Relaxed structures from a DFT study of BCl adsorbed on Ru(0001) precovered with 23.6 B per nm²

They can include metastable forms and reference structures, such as a clean host or a free molecule. Learned potentials proposed many of the starting structures, and made any amorphous part.

A slab (B24Ru64), relaxed in rev-vdW-DF2 with the first 32 atoms held:
88
Lattice="10.8425 0 0 -5.4212 9.3898 0 0 0 22.5" pbc="T T F"
Ru 0 1.565 6
Ru 2.711 1.565 6
Ru 5.421 1.565 6
Ru 8.132 1.565 6
Ru -1.355 3.912 6
Ru 1.355 3.912 6
Ru 4.066 3.912 6
Ru 6.777 3.912 6
Ru -2.711 6.26 6
Ru 0 6.26 6
Ru 2.711 6.26 6
Ru 5.421 6.26 6
Ru -4.066 8.607 6
Ru -1.355 8.607 6
Ru 1.355 8.607 6
Ru 4.066 8.607 6
Ru 1.355 0.783 8.138
Ru 4.066 0.783 8.138
Ru 6.777 0.783 8.138
Ru 9.487 0.783 8.138
Ru 0 3.13 8.138
Ru 2.711 3.13 8.138
Ru 5.421 3.13 8.138
Ru 8.132 3.13 8.138
Ru -1.355 5.477 8.138
Ru 1.355 5.477 8.138
Ru 4.066 5.477 8.138
Ru 6.777 5.477 8.138
Ru -2.711 7.825 8.138
Ru 0 7.825 8.138
Ru 2.711 7.825 8.138
Ru 5.421 7.825 8.138
Ru 5.424 1.563 10.193
Ru 8.139 1.554 10.219
Ru -1.337 3.886 10.236
Ru 4.056 3.878 10.24
Ru 6.776 3.922 10.232
Ru -2.715 6.3 10.219
Ru 0.004 6.252 10.233
Ru 2.711 6.267 10.247
Ru 5.431 6.279 10.234
Ru 1.36 8.592 10.248
Ru 0.012 1.585 10.286
Ru 2.687 1.575 10.287
Ru 1.345 3.913 10.293
Ru -4.067 8.606 10.341
Ru -1.349 8.602 10.286
Ru 4.086 8.585 10.286
Ru 6.77 0.782 12.323
Ru 8.105 3.121 12.303
Ru -1.352 5.479 12.345
Ru 4.016 0.778 12.373
Ru 9.398 0.768 12.37
Ru 5.479 3.12 12.379
Ru 4.048 5.446 12.369
Ru 6.787 5.431 12.404
Ru 1.338 5.541 12.361
Ru 0.075 7.809 12.392
Ru 1.342 0.833 12.521
Ru 2.708 3.141 12.467
Ru 2.661 7.816 12.477
Ru 5.442 7.835 12.606
Ru -2.674 7.875 12.631
Ru 0.004 3.14 12.674
B 5.404 1.617 13.771
B -2.772 6.194 13.848
B 5.486 6.151 13.822
B 4.334 3.705 13.922
B -1.569 3.802 13.896
B -0.307 1.598 13.959
B 1.36 4.318 14.124
B 3.889 6.764 14.115
B 6.13 0.011 14.248
B 7.816 0.078 14.187
B 5.971 4.44 14.243
B 7.653 4.39 14.244
B -0.171 4.864 14.168
B -1.149 6.782 14.174
B 3.855 8.419 14.204
B -3.921 8.844 14.18
B -0.702 8.339 14.323
B -2.373 9.387 14.251
B 2.932 4.447 14.365
B 5.378 9.284 14.37
B 4.528 0.567 14.682
B 9.339 0.634 14.677
B 4.402 5.233 14.717
B -1.699 5.278 14.737

A slab (B24Ru64), relaxed in rev-vdW-DF2 with the first 32 atoms held:
88
Lattice="10.8425 0 0 -5.4212 9.3898 0 0 0 22.5" pbc="T T F"
Ru 0 1.565 6
Ru 2.711 1.565 6
Ru 5.421 1.565 6
Ru 8.132 1.565 6
Ru -1.355 3.912 6
Ru 1.355 3.912 6
Ru 4.066 3.912 6
Ru 6.777 3.912 6
Ru -2.711 6.26 6
Ru 0 6.26 6
Ru 2.711 6.26 6
Ru 5.421 6.26 6
Ru -4.066 8.607 6
Ru -1.355 8.607 6
Ru 1.355 8.607 6
Ru 4.066 8.607 6
Ru 1.355 0.783 8.138
Ru 4.066 0.783 8.138
Ru 6.777 0.783 8.138
Ru 9.487 0.783 8.138
Ru 0 3.13 8.138
Ru 2.711 3.13 8.138
Ru 5.421 3.13 8.138
Ru 8.132 3.13 8.138
Ru -1.355 5.477 8.138
Ru 1.355 5.477 8.138
Ru 4.066 5.477 8.138
Ru 6.777 5.477 8.138
Ru -2.711 7.825 8.138
Ru 0 7.825 8.138
Ru 2.711 7.825 8.138
Ru 5.421 7.825 8.138
Ru 5.391 1.597 10.226
Ru 8.12 1.582 10.203
Ru -1.353 3.881 10.244
Ru 6.811 3.899 10.24
Ru -0.005 6.287 10.238
Ru 2.701 6.289 10.208
Ru 5.451 6.271 10.228
Ru 0.032 1.577 10.252
Ru 2.689 1.571 10.253
Ru 1.394 3.908 10.284
Ru 4.046 3.906 10.268
Ru -2.718 6.257 10.256
Ru -4.046 8.616 10.309
Ru -1.357 8.59 10.282
Ru 1.385 8.581 10.279
Ru 4.053 8.589 10.274
Ru 9.537 0.745 12.318
Ru 6.729 0.762 12.284
Ru 1.347 5.5 12.334
Ru 4.094 5.501 12.31
Ru 4.072 0.803 12.372
Ru 0.056 3.139 12.369
Ru 5.384 3.128 12.367
Ru -1.352 5.494 12.353
Ru 5.482 7.765 12.426
Ru 6.745 5.463 12.477
Ru -2.723 7.796 12.548
Ru 0.015 7.848 12.49
Ru 1.279 0.785 12.551
Ru 8.122 3.039 12.576
Ru 2.713 3.26 12.719
Ru 2.721 7.907 12.669
B 8.109 1.349 13.72
B 2.726 6.156 13.78
B -1.206 3.813 13.868
B 2.696 1.601 13.958
B 6.564 3.9 13.998
B 5.043 9.189 14.023
B -1.235 6.897 14.071
B -1.296 8.553 14.116
B 5.579 0.085 14.171
B 4.18 2.403 14.224
B 8.099 4.47 14.188
B 0.238 4.547 14.28
B 1.863 4.728 14.301
B 3.589 4.672 14.267
B 5.279 5.384 14.255
B -2.854 6.214 14.254
B -4.284 8.416 14.25
B -2.894 9.339 14.301
B 1.784 9.328 14.25
B 3.453 9.333 14.324
B 6.314 6.688 14.363
B 5.044 3.731 14.627
B 4.017 0.747 14.681
B -1.359 5.332 14.651

A slab (B24Ru64), relaxed in rev-vdW-DF2 with the first 32 atoms held:
88
Lattice="10.8425 0 0 -5.4212 9.3898 0 0 0 22.5" pbc="T T F"
Ru 0 1.565 6
Ru 2.711 1.565 6
Ru 5.421 1.565 6
Ru 8.132 1.565 6
Ru -1.355 3.912 6
Ru 1.355 3.912 6
Ru 4.066 3.912 6
Ru 6.777 3.912 6
Ru -2.711 6.26 6
Ru 0 6.26 6
Ru 2.711 6.26 6
Ru 5.421 6.26 6
Ru -4.066 8.607 6
Ru -1.355 8.607 6
Ru 1.355 8.607 6
Ru 4.066 8.607 6
Ru 1.355 0.783 8.138
Ru 4.066 0.783 8.138
Ru 6.777 0.783 8.138
Ru 9.487 0.783 8.138
Ru 0 3.13 8.138
Ru 2.711 3.13 8.138
Ru 5.421 3.13 8.138
Ru 8.132 3.13 8.138
Ru -1.355 5.477 8.138
Ru 1.355 5.477 8.138
Ru 4.066 5.477 8.138
Ru 6.777 5.477 8.138
Ru -2.711 7.825 8.138
Ru 0 7.825 8.138
Ru 2.711 7.825 8.138
Ru 5.421 7.825 8.138
Ru 5.391 1.596 10.22
Ru 8.129 1.565 10.196
Ru -1.343 3.879 10.237
Ru 6.8 3.897 10.249
Ru -2.707 6.278 10.224
Ru -0.011 6.301 10.231
Ru 2.727 6.276 10.24
Ru 5.411 6.273 10.237
Ru 0.03 1.575 10.253
Ru 2.695 1.582 10.267
Ru 1.405 3.894 10.28
Ru 4.054 3.918 10.298
Ru -4.026 8.62 10.28
Ru -1.363 8.583 10.27
Ru 1.382 8.588 10.283
Ru 4.041 8.601 10.284
Ru 6.727 0.791 12.283
Ru -1.334 5.459 12.339
Ru 1.313 5.5 12.295
Ru 4.07 0.792 12.384
Ru 9.543 0.754 12.354
Ru 0.026 3.142 12.395
Ru 5.44 3.146 12.383
Ru 6.774 5.431 12.387
Ru 5.43 7.826 12.399
Ru 1.319 0.826 12.481
Ru 8.109 3.092 12.474
Ru 4.072 5.48 12.496
Ru -0.006 7.869 12.472
Ru -2.743 7.836 12.624
Ru 2.693 7.942 12.686
Ru 2.686 3.261 12.834
B 8.111 1.417 13.702
B -2.738 6.133 13.818
B 2.522 6.232 13.785
B 5.534 6.339 13.847
B -1.408 3.768 13.895
B 2.677 1.549 13.976
B 5.528 0.152 14.134
B 4.293 2.181 14.126
B -1.191 6.843 14.145
B -4.349 8.587 14.066
B -1.255 8.481 14.205
B 4.876 8.933 14.16
B 7.145 0.015 14.255
B 4.605 3.769 14.269
B 7.812 4.417 14.264
B 6.177 4.508 14.286
B -0.006 4.584 14.261
B 1.6 4.749 14.297
B -2.904 9.286 14.323
B 3.366 9.386 14.378
B 3.21 4.849 14.587
B -1.549 5.297 14.677
B 3.966 0.675 14.751
B 4.766 5.31 14.866

A slab (B24Ru64), relaxed in rev-vdW-DF2 with the first 32 atoms held:
88
Lattice="10.8425 0 0 -5.4212 9.3898 0 0 0 22.5" pbc="T T F"
Ru 0 1.565 6
Ru 2.711 1.565 6
Ru 5.421 1.565 6
Ru 8.132 1.565 6
Ru -1.355 3.912 6
Ru 1.355 3.912 6
Ru 4.066 3.912 6
Ru 6.777 3.912 6
Ru -2.711 6.26 6
Ru 0 6.26 6
Ru 2.711 6.26 6
Ru 5.421 6.26 6
Ru -4.066 8.607 6
Ru -1.355 8.607 6
Ru 1.355 8.607 6
Ru 4.066 8.607 6
Ru 1.355 0.783 8.138
Ru 4.066 0.783 8.138
Ru 6.777 0.783 8.138
Ru 9.487 0.783 8.138
Ru 0 3.13 8.138
Ru 2.711 3.13 8.138
Ru 5.421 3.13 8.138
Ru 8.132 3.13 8.138
Ru -1.355 5.477 8.138
Ru 1.355 5.477 8.138
Ru 4.066 5.477 8.138
Ru 6.777 5.477 8.138
Ru -2.711 7.825 8.138
Ru 0 7.825 8.138
Ru 2.711 7.825 8.138
Ru 5.421 7.825 8.138
Ru 0.018 1.553 10.226
Ru 2.683 1.567 10.249
Ru 5.404 1.578 10.233
Ru 8.122 1.589 10.232
Ru -1.37 3.883 10.245
Ru 6.805 3.877 10.226
Ru 2.721 6.287 10.23
Ru 5.421 6.256 10.228
Ru 1.368 3.904 10.251
Ru 4.06 3.918 10.276
Ru -2.709 6.275 10.268
Ru 0.009 6.301 10.252
Ru -4.037 8.629 10.271
Ru -1.367 8.575 10.255
Ru 1.373 8.569 10.301
Ru 4.045 8.605 10.259
Ru 9.526 0.743 12.33
Ru 4.071 0.771 12.337
Ru 0.019 3.111 12.334
Ru 6.699 0.748 12.352
Ru 5.343 3.105 12.412
Ru -1.348 5.495 12.385
Ru 1.344 5.478 12.368
Ru 4.091 5.484 12.389
Ru 6.751 5.494 12.362
Ru 5.455 7.797 12.363
Ru 1.276 0.808 12.511
Ru 2.71 3.231 12.482
Ru -2.756 7.785 12.637
Ru 0.025 7.819 12.648
Ru 8.135 3.052 12.653
Ru 2.771 7.864 12.721
B 8.088 1.313 13.773
B 2.751 1.742 13.873
B -1.27 3.824 13.937
B 6.673 3.858 13.879
B 0.179 4.588 13.882
B 5.535 0.172 14.118
B 2.615 6.067 14.054
B 6.592 6.835 14.078
B -1.37 6.947 14.105
B 5.032 9.09 14.091
B 3.988 2.923 14.209
B 5.091 4.347 14.22
B -4.251 8.535 14.153
B -1.378 8.638 14.175
B 2.557 0.121 14.251
B 3.421 4.633 14.273
B 8.12 4.689 14.283
B 0.38 6.246 14.279
B 1.792 9.177 14.303
B 8.934 0.024 14.364
B 1.546 7.447 14.411
B 4.065 0.957 14.61
B 6.535 5.302 14.658
B -1.143 5.374 14.653

A slab (B25ClRu64), relaxed in rev-vdW-DF2 with the first 32 atoms held:
90
Lattice="10.8425 0 0 -5.4212 9.3898 0 0 0 25" pbc="T T F"
Ru 0 1.565 6
Ru 2.711 1.565 6
Ru 5.421 1.565 6
Ru 8.132 1.565 6
Ru -1.355 3.912 6
Ru 1.355 3.912 6
Ru 4.066 3.912 6
Ru 6.777 3.912 6
Ru -2.711 6.26 6
Ru 0 6.26 6
Ru 2.711 6.26 6
Ru 5.421 6.26 6
Ru -4.066 8.607 6
Ru -1.355 8.607 6
Ru 1.355 8.607 6
Ru 4.066 8.607 6
Ru 1.355 0.783 8.138
Ru 4.066 0.783 8.138
Ru 6.777 0.783 8.138
Ru 9.487 0.783 8.138
Ru 0 3.13 8.138
Ru 2.711 3.13 8.138
Ru 5.421 3.13 8.138
Ru 8.132 3.13 8.138
Ru -1.355 5.477 8.138
Ru 1.355 5.477 8.138
Ru 4.066 5.477 8.138
Ru 6.777 5.477 8.138
Ru -2.711 7.825 8.138
Ru 0 7.825 8.138
Ru 2.711 7.825 8.138
Ru 5.421 7.825 8.138
Ru 0.004 1.57 10.235
Ru 2.697 1.571 10.236
Ru 5.4 1.601 10.233
Ru -0.018 6.288 10.249
Ru 2.688 6.287 10.21
Ru 5.449 6.257 10.207
Ru -4.027 8.622 10.234
Ru 8.15 1.58 10.263
Ru -1.367 3.89 10.266
Ru 1.383 3.915 10.275
Ru 4.056 3.9 10.264
Ru 6.816 3.912 10.267
Ru -2.72 6.247 10.274
Ru -1.343 8.594 10.255
Ru 1.379 8.579 10.291
Ru 4.035 8.614 10.278
Ru 6.742 0.765 12.315
Ru 1.333 5.488 12.334
Ru 4.075 5.49 12.285
Ru 5.462 7.828 12.297
Ru 9.557 0.723 12.408
Ru 1.344 0.811 12.356
Ru 4.084 0.784 12.364
Ru 0.055 3.121 12.366
Ru 5.395 3.135 12.385
Ru -1.351 5.53 12.444
Ru -2.767 7.814 12.538
Ru -0.006 7.838 12.456
Ru 2.719 3.243 12.628
Ru 6.686 5.527 12.552
Ru 8.079 3.057 12.669
Ru 2.734 7.868 12.756
B 8.131 1.32 13.794
B -1.216 3.784 13.827
B 2.697 6.068 13.794
B 2.652 1.601 13.887
B 6.567 3.964 14.056
B 4.682 8.349 14.143
B -1.35 8.526 14.122
B 5.492 0.092 14.163
B 4.162 2.363 14.204
B 3.576 4.548 14.226
B 8.113 4.633 14.249
B -1.569 6.876 14.239
B -4.256 8.276 14.217
B 0.282 4.363 14.297
B 1.875 4.614 14.265
B 5.179 5.294 14.289
B -3.413 6.679 14.279
B 1.693 9.309 14.26
B -3.034 9.385 14.277
B 5.708 6.852 14.41
B 3.367 9.263 14.392
B 3.922 0.727 14.671
B 5.052 3.658 14.658
B -1.118 5.244 14.695
B -2.432 5.942 15.477
Cl -2.737 6.051 17.216

A slab (B25ClRu64), relaxed in rev-vdW-DF2 with the first 32 atoms held:
90
Lattice="10.8425 0 0 -5.4212 9.3898 0 0 0 25" pbc="T T F"
Ru 0 1.565 6
Ru 2.711 1.565 6
Ru 5.421 1.565 6
Ru 8.132 1.565 6
Ru -1.355 3.912 6
Ru 1.355 3.912 6
Ru 4.066 3.912 6
Ru 6.777 3.912 6
Ru -2.711 6.26 6
Ru 0 6.26 6
Ru 2.711 6.26 6
Ru 5.421 6.26 6
Ru -4.066 8.607 6
Ru -1.355 8.607 6
Ru 1.355 8.607 6
Ru 4.066 8.607 6
Ru 1.355 0.783 8.138
Ru 4.066 0.783 8.138
Ru 6.777 0.783 8.138
Ru 9.487 0.783 8.138
Ru 0 3.13 8.138
Ru 2.711 3.13 8.138
Ru 5.421 3.13 8.138
Ru 8.132 3.13 8.138
Ru -1.355 5.477 8.138
Ru 1.355 5.477 8.138
Ru 4.066 5.477 8.138
Ru 6.777 5.477 8.138
Ru -2.711 7.825 8.138
Ru 0 7.825 8.138
Ru 2.711 7.825 8.138
Ru 5.421 7.825 8.138
Ru 0.037 1.584 10.235
Ru 5.389 1.595 10.228
Ru 8.13 1.586 10.206
Ru -1.357 3.881 10.246
Ru 6.802 3.898 10.248
Ru -0.005 6.289 10.234
Ru 2.702 6.283 10.206
Ru 5.46 6.278 10.235
Ru 2.704 1.576 10.251
Ru 1.391 3.913 10.276
Ru 4.045 3.906 10.274
Ru -2.727 6.254 10.259
Ru -4.045 8.595 10.31
Ru -1.357 8.59 10.275
Ru 1.385 8.582 10.274
Ru 4.057 8.585 10.27
Ru 6.734 0.763 12.286
Ru 9.527 0.758 12.287
Ru 1.344 5.5 12.324
Ru 4.086 5.507 12.314
Ru 4.077 0.802 12.37
Ru 5.379 3.13 12.373
Ru 0.035 3.15 12.361
Ru -1.363 5.502 12.352
Ru 1.288 0.828 12.451
Ru 6.73 5.494 12.521
Ru 0.019 7.848 12.469
Ru 5.468 7.83 12.502
Ru 8.109 3.044 12.584
Ru -2.7 7.817 12.615
Ru 2.71 7.904 12.628
Ru 2.706 3.254 12.741
B 8.143 1.338 13.719
B 2.709 6.165 13.771
B -1.231 3.822 13.877
B 2.66 1.545 13.989
B 6.539 3.881 14.01
B 5.662 0.07 14.143
B -1.21 6.881 14.099
B 5.191 9.322 14.079
B 8.065 4.483 14.187
B -2.876 6.243 14.194
B -1.191 8.515 14.2
B 1.868 9.307 14.245
B 3.546 9.293 14.243
B 4.115 2.397 14.29
B 0.218 4.542 14.274
B 1.838 4.743 14.3
B 3.558 4.668 14.267
B 5.224 5.346 14.293
B -4.204 8.268 14.331
B -2.77 9.257 14.291
B 6.209 6.651 14.391
B 4.126 0.737 14.645
B 5.015 3.703 14.64
B -1.392 5.332 14.662
B 1.173 0.543 14.884
Cl 0.995 1.449 16.417

A slab (B24Ru64), relaxed in rev-vdW-DF2 with the first 32 atoms held:
88
Lattice="10.8425 0 0 -5.4212 9.3898 0 0 0 25" pbc="T T F"
Ru 0 1.565 6
Ru 2.711 1.565 6
Ru 5.421 1.565 6
Ru 8.132 1.565 6
Ru -1.355 3.912 6
Ru 1.355 3.912 6
Ru 4.066 3.912 6
Ru 6.777 3.912 6
Ru -2.711 6.26 6
Ru 0 6.26 6
Ru 2.711 6.26 6
Ru 5.421 6.26 6
Ru -4.066 8.607 6
Ru -1.355 8.607 6
Ru 1.355 8.607 6
Ru 4.066 8.607 6
Ru 1.355 0.783 8.138
Ru 4.066 0.783 8.138
Ru 6.777 0.783 8.138
Ru 9.487 0.783 8.138
Ru 0 3.13 8.138
Ru 2.711 3.13 8.138
Ru 5.421 3.13 8.138
Ru 8.132 3.13 8.138
Ru -1.355 5.477 8.138
Ru 1.355 5.477 8.138
Ru 4.066 5.477 8.138
Ru 6.777 5.477 8.138
Ru -2.711 7.825 8.138
Ru 0 7.825 8.138
Ru 2.711 7.825 8.138
Ru 5.421 7.825 8.138
Ru 5.392 1.597 10.225
Ru 8.119 1.583 10.202
Ru -1.353 3.881 10.244
Ru 6.811 3.899 10.239
Ru -0.005 6.287 10.238
Ru 2.702 6.289 10.208
Ru 5.451 6.271 10.227
Ru 0.032 1.578 10.251
Ru 2.689 1.571 10.253
Ru 1.394 3.908 10.284
Ru 4.046 3.905 10.267
Ru -2.718 6.257 10.256
Ru -4.046 8.616 10.309
Ru -1.358 8.59 10.282
Ru 1.385 8.581 10.278
Ru 4.053 8.589 10.274
Ru 9.538 0.745 12.317
Ru 6.729 0.763 12.282
Ru 1.347 5.5 12.333
Ru 4.094 5.501 12.308
Ru 4.073 0.803 12.371
Ru 0.057 3.138 12.369
Ru 5.385 3.128 12.366
Ru -1.351 5.495 12.352
Ru 5.482 7.766 12.424
Ru 6.745 5.463 12.474
Ru -2.723 7.797 12.547
Ru 0.016 7.849 12.489
Ru 1.279 0.785 12.552
Ru 8.124 3.04 12.574
Ru 2.714 3.26 12.717
Ru 2.722 7.906 12.666
B 8.11 1.35 13.718
B 2.727 6.156 13.777
B -1.204 3.813 13.867
B 2.698 1.601 13.957
B 6.565 3.9 13.996
B 5.045 9.193 14.021
B -1.234 6.897 14.07
B -1.296 8.553 14.117
B 5.58 0.084 14.169
B 4.181 2.404 14.223
B 8.1 4.468 14.188
B 1.785 9.327 14.247
B 0.24 4.548 14.279
B 1.864 4.729 14.3
B 3.59 4.674 14.266
B 5.28 5.387 14.253
B -2.852 6.213 14.251
B -4.285 8.42 14.251
B -2.893 9.34 14.301
B 3.453 9.331 14.321
B 6.317 6.69 14.361
B 5.045 3.733 14.625
B 4.018 0.747 14.679
B -1.358 5.332 14.65
